Relaxed structures: Ti2CO2

Hydrostatic pressure was applied to Ti2CO2. The atoms and the lattice relaxed at each pressure.

Ti2CO2 (I-4m2), at 3 GPa, relaxed in PBEsol (VASP):
{"group": "I-4m2", "cell": {"a": 3.258, "c": 11.188}, "sites": [["C", "2b", 0, 0, 0.5], ["O", "4e", 0, 0, 0.1824], ["Ti", "4f", 0, 0.5, 0.1077]]}

Ti2CO2 (I-4m2), at 6 GPa, relaxed in PBEsol (VASP):
{"group": "I-4m2", "cell": {"a": 3.247, "c": 10.909}, "sites": [["C", "2b", 0, 0, 0.5], ["O", "4e", 0, 0, 0.1869], ["Ti", "4f", 0, 0.5, 0.1099]]}

Ti2CO2 (I-4m2), at 9 GPa, relaxed in PBEsol (VASP):
{"group": "I-4m2", "cell": {"a": 3.234, "c": 10.731}, "sites": [["C", "2b", 0, 0, 0.5], ["O", "4e", 0, 0, 0.1901], ["Ti", "4f", 0, 0.5, 0.1112]]}

Ti2CO2 (I-4m2), at 12 GPa, relaxed in PBEsol (VASP):
{"group": "I-4m2", "cell": {"a": 3.221, "c": 10.596}, "sites": [["C", "2b", 0, 0, 0.5], ["O", "4e", 0, 0, 0.1926], ["Ti", "4f", 0, 0.5, 0.1121]]}
